Relaxed structures: monolayer BiOCl on ZrSiS

The learned potential PET-MAD placed the sheet on the contact. DFT then relaxed the sheet and the contact's outer planes.

The sheet on a slab of the contact (Bi8Cl8O8S20Si20Zr20), relaxed in r2SCAN+rVV10:
84
Lattice="7.7029 0 0 0 7.7029 0 0 0 37.3942" pbc="T T F"
S 5.392 0.77 7.019
S 0.77 2.311 7.019
S 3.852 3.852 7.019
S 6.933 5.392 7.019
S 2.311 6.933 7.019
Zr 0 0 8.047
Zr 3.081 1.541 8.047
Zr 6.162 3.081 8.047
Zr 1.541 4.622 8.047
Zr 4.622 6.162 8.047
Si 3.852 0 10.235
Si 1.541 0.77 10.235
Si 6.933 1.541 10.235
Si 4.622 2.311 10.235
Si 2.311 3.081 10.235
Si 0 3.852 10.235
Si 5.392 4.622 10.235
Si 3.081 5.392 10.235
Si 0.77 6.162 10.235
Si 6.162 6.933 10.235
Zr 5.392 0.77 12.44
Zr 0.77 2.311 12.44
Zr 3.852 3.852 12.44
Zr 6.933 5.392 12.44
Zr 2.311 6.933 12.44
S 0 0 13.371
S 3.081 1.541 13.371
S 6.162 3.081 13.371
S 1.541 4.622 13.371
S 4.622 6.162 13.371
S 5.392 0.77 15.427
S 0.77 2.311 15.427
S 3.852 3.852 15.427
S 6.933 5.392 15.427
S 2.311 6.933 15.427
Zr 0 0 16.358
Zr 3.081 1.541 16.358
Zr 6.162 3.081 16.358
Zr 1.541 4.622 16.358
Zr 4.622 6.162 16.358
Si 3.853 -0.001 18.564
Si 1.542 0.77 18.562
Si 6.933 1.539 18.561
Si 4.622 2.311 18.564
Si 2.311 3.082 18.562
Si 7.702 3.851 18.562
Si 5.391 4.622 18.565
Si 3.082 5.393 18.565
Si 0.771 6.162 18.564
Si 6.162 6.931 18.564
Zr 0.771 2.31 20.745
Zr 5.393 0.767 20.752
Zr 3.851 3.853 20.754
Zr 6.931 5.39 20.753
Zr 2.314 6.933 20.753
S 3.084 1.552 21.768
S 6.159 3.067 21.767
S 1.528 4.625 21.771
S 4.623 6.162 21.81
S 0.014 7.699 21.764
Cl 2.761 0.295 25.023
Cl 6.59 0.343 25.03
Cl 2.809 4.168 25.019
Cl 6.638 4.22 25.03
Bi 0.85 2.255 26.405
Bi 4.7 2.256 26.4
Bi 0.849 6.107 26.4
Bi 4.7 6.107 26.393
O 0.847 0.332 27.663
O 4.697 0.332 27.668
O 2.772 2.253 27.663
O 6.628 2.259 27.663
O 0.852 4.179 27.663
O 4.703 4.179 27.668
O 2.773 6.104 27.668
O 6.628 6.11 27.668
Bi 2.776 0.329 28.932
Bi 6.625 0.329 28.931
Bi 2.776 4.183 28.932
Bi 6.625 4.183 28.931
Cl 0.849 2.256 30.317
Cl 4.7 2.256 30.318
Cl 0.849 6.107 30.318
Cl 4.7 6.107 30.32

The sheet on a slab of the contact (Bi16Cl16O16S36Si36Zr36), relaxed in r2SCAN+rVV10:
156
Lattice="7.7029 7.7029 0 -7.7029 7.7029 0 0 0 36.6446" pbc="T T F"
S 0 2.568 6.988
S -2.568 5.135 6.988
S 2.568 5.135 6.988
S -5.135 7.703 6.988
S 0 7.703 6.988
S 5.135 7.703 6.988
S -2.568 10.271 6.988
S 2.568 10.271 6.988
S 0 12.838 6.988
Zr 0 0 7.926
Zr -2.568 2.568 7.926
Zr 2.568 2.568 7.926
Zr -5.135 5.135 7.926
Zr 0 5.135 7.926
Zr 5.135 5.135 7.926
Zr -2.568 7.703 7.926
Zr 2.568 7.703 7.926
Zr 0 10.271 7.926
Si -1.284 1.284 10.071
Si 1.284 1.284 10.071
Si -3.852 3.852 10.071
Si -1.284 3.852 10.071
Si 1.284 3.852 10.071
Si 3.851 3.851 10.071
Si -6.419 6.419 10.071
Si -3.851 6.419 10.071
Si -1.284 6.419 10.071
Si 1.284 6.419 10.071
Si 3.851 6.419 10.071
Si 6.419 6.419 10.071
Si -3.852 8.987 10.071
Si -1.284 8.987 10.071
Si 1.284 8.987 10.071
Si 3.852 8.987 10.071
Si -1.284 11.554 10.071
Si 1.284 11.554 10.071
Zr 0 2.568 12.243
Zr -2.568 5.135 12.243
Zr 2.568 5.135 12.243
Zr -5.135 7.703 12.243
Zr 0 7.703 12.243
Zr 5.135 7.703 12.243
Zr -2.568 10.271 12.243
Zr 2.568 10.271 12.243
Zr 0 12.838 12.243
S 0 0 13.083
S -2.568 2.568 13.083
S 2.568 2.568 13.083
S -5.135 5.135 13.083
S 0 5.135 13.083
S 5.135 5.135 13.083
S -2.568 7.703 13.083
S 2.568 7.703 13.083
S 0 10.271 13.083
S 0 2.568 15.034
S -2.568 5.135 15.034
S 2.568 5.135 15.034
S -5.135 7.703 15.034
S 0 7.703 15.034
S 5.135 7.703 15.034
S -2.568 10.271 15.034
S 2.568 10.271 15.034
S 0 12.838 15.034
Zr 0 0 15.874
Zr -2.568 2.568 15.874
Zr 2.568 2.568 15.874
Zr -5.135 5.135 15.874
Zr 0 5.135 15.874
Zr 5.135 5.135 15.874
Zr -2.568 7.703 15.874
Zr 2.568 7.703 15.874
Zr 0 10.271 15.874
Si 1.282 1.286 18.047
Si 1.282 3.85 18.048
Si -3.851 3.851 18.046
Si -6.42 6.419 18.044
Si -3.851 6.419 18.042
Si -1.283 6.419 18.046
Si 1.283 6.419 18.044
Si 3.852 6.419 18.042
Si 6.42 6.419 18.046
Si -3.85 8.989 18.046
Si -1.284 8.988 18.05
Si 1.283 8.987 18.047
Si 3.852 8.988 18.045
Si -3.85 11.553 18.046
Si 1.283 11.554 18.048
Si -1.282 1.286 18.05
Si -1.282 3.85 18.051
Si -1.284 11.554 18.05
Zr 0.002 2.568 20.197
Zr -2.569 5.137 20.191
Zr 2.568 5.136 20.191
Zr -5.135 7.703 20.191
Zr 0.001 7.701 20.191
Zr 5.134 7.702 20.191
Zr -2.571 10.271 20.194
Zr 2.569 10.271 20.19
Zr 0.001 12.841 20.192
S -5.129 5.15 21.088
S 0.008 5.146 21.13
S 5.121 5.147 21.113
S -7.694 7.694 21.127
S -2.583 7.692 21.109
S 2.574 7.69 21.085
S -5.131 10.269 21.125
S 5.124 10.27 21.144
S 0.006 10.27 21.158
Cl -1.585 4.455 24.32
Cl 2.311 4.484 24.285
Cl -5.389 8.26 24.281
Cl 6.113 8.287 24.317
Cl -1.51 8.311 24.352
Cl 2.287 8.331 24.386
Cl -1.514 12.131 24.351
Cl 2.289 12.108 24.381
Bi 0.372 2.519 25.702
Bi -3.476 6.368 25.707
Bi 0.375 6.374 25.707
Bi 4.226 6.372 25.707
Bi -3.472 10.222 25.704
Bi 0.376 10.221 25.71
Bi 4.223 10.221 25.709
Bi 0.375 14.069 25.706
O 0.375 0.597 26.957
O -1.543 2.518 26.965
O 2.298 2.518 26.95
O -3.476 4.448 26.979
O 0.375 4.439 26.958
O 4.226 4.441 26.965
O -5.402 6.371 26.97
O -1.551 6.37 26.972
O 2.301 6.369 26.973
O 6.152 6.37 26.971
O -3.477 8.298 26.964
O 0.375 8.29 26.989
O 4.227 8.292 26.98
O -1.56 10.222 26.981
O 2.304 10.222 26.997
O 0.375 12.154 26.988
Bi -1.551 4.445 28.237
Bi 2.301 4.445 28.232
Bi -5.402 8.296 28.232
Bi -1.55 8.296 28.241
Bi 2.3 8.297 28.244
Bi 6.152 8.295 28.236
Bi -1.55 12.147 28.24
Bi 2.301 12.146 28.244
Cl 0.382 2.518 29.616
Cl -3.477 6.377 29.624
Cl 0.375 6.357 29.625
Cl 4.228 6.363 29.625
Cl -3.489 10.221 29.62
Cl 0.368 10.223 29.633
Cl 4.24 10.222 29.629
Cl 0.375 14.086 29.624
